Relaxed surfaces of CrNb2O3 (P4/mmm)

Miller indices refer to the conventional cell with roughly a = 4.2 Å, c = 4.1 Å. A slab's termination, or an adsorbate's site, needn't be the most stable one. Unless it was free, the lattice is the bulk crystal's, which may come from another functional.

A (100) slab (6 Cr, 12 Nb and 18 O atoms), relaxed in r2SCAN with the first 12 atoms held:
36
Lattice="5.835 0 0 -0.0306 5.8349 0 0 0 25.1219" pbc="T T F"
O 0 0 11.527
Nb 1.451 1.459 11.527
Cr 4.369 1.459 11.527
O 2.902 2.917 11.527
Cr 1.436 4.376 11.527
Nb 4.353 4.376 11.527
Nb 2.917 0 13.595
O 1.451 1.459 13.595
O 4.369 1.459 13.595
Nb -0.015 2.917 13.595
O 1.436 4.376 13.595
O 4.353 4.376 13.595
O 0 0 7.057
O 2.902 2.917 7.057
Cr 4.369 1.459 7.232
Cr 1.436 4.376 7.232
Nb 1.451 1.459 7.4
Nb 4.353 4.376 7.4
Nb 2.917 0 9.369
O 1.451 1.459 9.41
Nb -0.015 2.917 9.369
O 4.353 4.376 9.41
O 4.369 1.459 9.536
O 1.436 4.376 9.536
O 0 0 15.613
O 2.902 2.917 15.613
Nb 1.451 1.459 15.716
Cr 4.369 1.459 15.677
Cr 1.436 4.376 15.677
Nb 4.353 4.376 15.716
Nb 2.917 0 17.598
O 4.369 1.459 17.641
Nb -0.015 2.917 17.598
O 1.436 4.376 17.641
O 1.451 1.459 17.743
O 4.353 4.376 17.743

A (001) slab (6 Cr, 12 Nb and 18 O atoms), relaxed in r2SCAN with the first 12 atoms held:
36
Lattice="5.8502 0 0 0 5.8502 0 0 0 25.0678" pbc="T T F"
Cr 2.925 0 11.505
O 1.463 1.463 11.505
O 4.388 1.463 11.505
Cr 0 2.925 11.505
O 1.463 4.388 11.505
O 4.388 4.388 11.505
O 0 0 13.563
Nb 1.463 1.463 13.563
Nb 4.388 1.463 13.563
O 2.925 2.925 13.563
Nb 1.463 4.388 13.563
Nb 4.388 4.388 13.563
Cr 2.925 0 7.333
Cr 0 2.925 7.333
O 1.463 1.463 7.461
O 4.388 1.463 7.461
O 1.463 4.388 7.461
O 4.388 4.388 7.461
Nb 1.463 1.463 9.378
Nb 4.388 1.463 9.378
Nb 1.463 4.388 9.378
Nb 4.388 4.388 9.378
O 0 0 9.52
O 2.925 2.925 9.52
Cr 2.925 0 15.655
O 1.463 1.463 15.674
O 4.388 1.463 15.674
Cr 0 2.925 15.655
O 1.463 4.388 15.674
O 4.388 4.388 15.674
Nb 1.463 1.463 17.632
Nb 4.388 1.463 17.632
Nb 1.463 4.388 17.632
Nb 4.388 4.388 17.632
O 0 0 18.049
O 2.925 2.925 18.049

A (210) slab (12 Cr, 24 Nb and 36 O atoms, net moment 2.9 μB), relaxed in r2SCAN with the first 24 atoms held:
72
Lattice="8.2302 0 0 -4.1151 9.2501 0 0 0 24.9551" pbc="T T F"
O 0 3.7 11.09
Nb 2.058 3.7 11.09
O 4.115 3.7 11.09
Nb 6.173 3.7 11.09
Cr 0 8.325 11.09
Cr 4.115 8.325 11.09
O 2.058 1.85 12.015
O 6.173 1.85 12.015
Nb -2.058 6.475 12.015
O 0 6.475 12.015
Nb 2.058 6.475 12.015
O 4.115 6.475 12.015
O 0 0 12.94
Nb 2.058 0 12.94
O 4.115 0 12.94
Nb 6.173 0 12.94
Cr 0 4.625 12.94
Cr 4.115 4.625 12.94
O 0 2.775 13.865
Nb 2.058 2.775 13.865
O 4.115 2.775 13.865
Nb 6.173 2.775 13.865
O -2.058 7.4 13.865
O 2.058 7.4 13.865
O 0 1.835 7.396
O 4.115 1.831 7.391
Nb 2.054 1.757 7.502
Nb 6.176 1.757 7.502
Cr 4.115 6.402 7.494
Cr 0 6.332 7.552
O 0 4.457 8.215
O 4.115 4.46 8.241
O -2.048 9.18 8.304
O 2.048 9.18 8.304
Nb 2.073 4.441 8.367
Nb 6.157 4.441 8.367
Cr 0 2.711 9.2
Cr 4.115 2.705 9.192
Nb -2.058 7.448 9.303
Nb 2.058 7.448 9.303
O 0 7.47 9.28
O 4.115 7.451 9.269
Nb 2.058 0.961 10.105
Nb 6.172 0.961 10.105
O 0 0.927 10.2
O 4.115 0.933 10.202
O -2.047 5.545 10.156
O 2.047 5.545 10.156
O 0 5.513 14.661
O 4.115 5.514 14.658
Cr 0 0.954 14.818
Cr 4.115 0.956 14.82
Nb -2.057 5.599 14.831
Nb 2.057 5.599 14.831
O 2.059 3.752 15.719
O 6.171 3.752 15.719
O 0 8.367 15.706
O 4.115 8.366 15.706
Nb -2.058 8.398 15.778
Nb 2.058 8.398 15.778
O 0 1.921 16.564
O 4.115 1.922 16.569
Cr 0 6.544 16.616
Cr 4.115 6.543 16.614
Nb 2.058 1.88 16.686
Nb 6.172 1.88 16.686
O 2.057 0.124 17.437
O 6.173 0.124 17.437
Nb -2.058 4.719 17.464
Nb 2.058 4.719 17.464
O 0 4.939 17.777
O 4.115 4.94 17.778
